Relaxed structures from a DFT study of gaseous Ge2H6; name: digermane

They can include metastable forms and fragments. An ion may have rearranged or come apart. Learned potentials proposed many of the starting structures.

The cation of GeH3(GeH3) (2 Ge and 6 H atoms, charge +1, doublet), relaxed in ωB97X-D3(BJ):
8
pbc="F F F"
Ge -0.631 -1.213 0.091
H 0.197 -1.954 -0.948
H -2.025 -0.75 -0.299
H -0.346 -1.484 1.56
Ge 0.63 1.213 -0.091
H 0.347 1.483 -1.56
H 2.025 0.751 0.298
H -0.197 1.954 0.949

The anion of GeH3(GeH3) (2 Ge and 6 H atoms, charge -1, doublet), relaxed in ωB97X-D3(BJ):
8
pbc="F F F"
Ge -0.866 -0.942 -0.391
H -0.037 -1.739 -1.457
H -2.363 -1.21 -0.948
H -0.85 -1.938 0.821
Ge 0.866 0.942 0.389
H 0.841 1.945 -0.818
H 2.365 1.209 0.94
H 0.042 1.733 1.464
